Relaxed surfaces of SrPtO3 (Pbca)

Miller indices refer to the conventional cell with roughly a = 10.6 Å, b = 9.4 Å, c = 5.6 Å. A slab's termination, or an adsorbate's site, needn't be the most stable one. Unless it was free, the lattice is the bulk crystal's, which may come from another functional.

A (121) slab (72 O, 24 Pt and 24 Sr atoms), relaxed in r2SCAN with the first 50 atoms held:
120
Lattice="12.0082 0 0 -5.184 13.6478 0 0 0 27.4009" pbc="T T F"
O -0.493 11.732 11.7
O 7.068 4.001 11.85
Sr -1.857 7.438 11.818
O -0.803 5.079 11.863
Pt 0.145 9.828 11.916
Pt -0.145 3.161 12.077
O 0.803 7.91 12.13
O 4.94 8.988 12.143
Sr 1.857 5.551 12.175
O 0.493 1.257 12.293
O 4.629 5.869 12.616
Sr 3.153 1.592 12.749
Pt 5.278 3.97 12.835
O 3.644 11.797 12.776
O -1.628 9.766 12.885
Pt 5.434 10.814 12.855
O 5.925 2.047 13.045
O 7.206 9.847 12.962
Sr 1.521 13.231 12.992
O 10.076 3.129 13.063
O -2.924 12.576 13.518
Sr 2.817 9.273 13.566
Pt -1.151 11.61 13.626
O 5.91 12.657 13.594
O 8.78 5.939 13.695
O 0.636 10.627 13.706
O 3.507 3.909 13.807
Pt -1.441 4.956 13.774
Sr 6.599 7.293 13.835
O 0.332 3.99 13.883
O -0.66 13.437 14.338
O 8.675 0.87 14.355
Sr 7.895 3.334 14.409
O 2.211 6.719 14.439
Pt 3.982 5.751 14.546
O -0.964 6.799 14.516
O 5.772 4.769 14.625
Pt 4.138 12.596 14.566
Sr 11.447 1.326 14.652
O 4.787 10.697 14.785
O 2.099 1.66 15.108
Sr 7.559 11.015 15.226
O 4.476 7.578 15.258
O 8.614 8.655 15.271
Pt -2.447 13.405 15.323
Pt 9.272 6.737 15.485
O -1.789 11.487 15.538
Sr -0.735 9.127 15.583
O 2.348 12.565 15.551
O 9.91 4.834 15.701
O -0.822 13.335 7.944
O 2.028 1.491 8.506
Sr 4.584 1.843 8.817
Pt -2.562 13.198 8.825
O 7.257 5.302 8.955
O -2.31 11.337 8.952
O 7.249 2.091 9.223
O 3.745 12.343 9.174
Sr 0.05 11.494 9.255
Pt 7.84 0.127 9.501
O 6.066 8.105 9.481
Pt 7.934 6.99 9.579
O -2.356 6.227 9.697
Sr 4.196 9.952 9.785
O -4.392 13.233 9.792
O 2.757 6.618 9.911
Pt 1.653 8.075 10.142
O -0.16 9.035 10.081
Sr 9.123 3.91 10.184
Sr 5.217 5.801 10.205
Pt 1.221 1.463 10.334
O -0.643 2.316 10.304
O 8.501 8.862 10.312
O 6.066 0.347 10.424
O 3.02 0.566 10.479
O 1.928 9.948 10.914
O 4.832 3.176 10.994
O 6.115 10.93 10.952
Pt 6.606 2.165 11.137
Sr 5.482 13.54 11.081
O 1.654 3.268 11.172
Pt 6.715 8.963 11.172
Sr -3.23 11.262 11.228
O 8.304 1.103 11.262
O 7.217 7.07 11.414
O 2.199 9.496 15.987
O 6.297 1.815 16.139
Sr 0.638 5.303 16.172
Pt 2.701 7.603 16.229
O -4.246 13.297 16.229
Pt 7.994 0.753 16.264
Sr 3.935 3.025 16.32
O 3.301 5.635 16.449
O 4.584 13.39 16.407
O 7.489 6.618 16.487
O -0.428 2.351 16.922
O 8.534 2.571 16.977
O 3.235 0.602 17.097
Pt 1.371 1.454 17.067
O 0.915 7.704 17.089
Sr 4.199 10.765 17.196
Sr 0.293 12.655 17.217
O -2.432 7.53 17.32
Pt 7.764 8.491 17.259
O 6.659 9.947 17.49
O 1.8 3.333 17.609
Sr 5.22 6.613 17.616
O -0.236 10.339 17.704
Pt 1.483 9.575 17.822
Pt 6.761 2.79 17.9
O 3.35 8.461 17.92
Sr 9.366 5.072 18.146
O 7.351 0.827 18.178
O 5.671 4.223 18.227
O -0.282 5.229 18.449
O 2.16 11.263 18.446
Sr 10.016 1.075 18.584
Pt -0.03 3.368 18.575
O 0.564 1.427 18.895
O 10.239 3.231 19.457
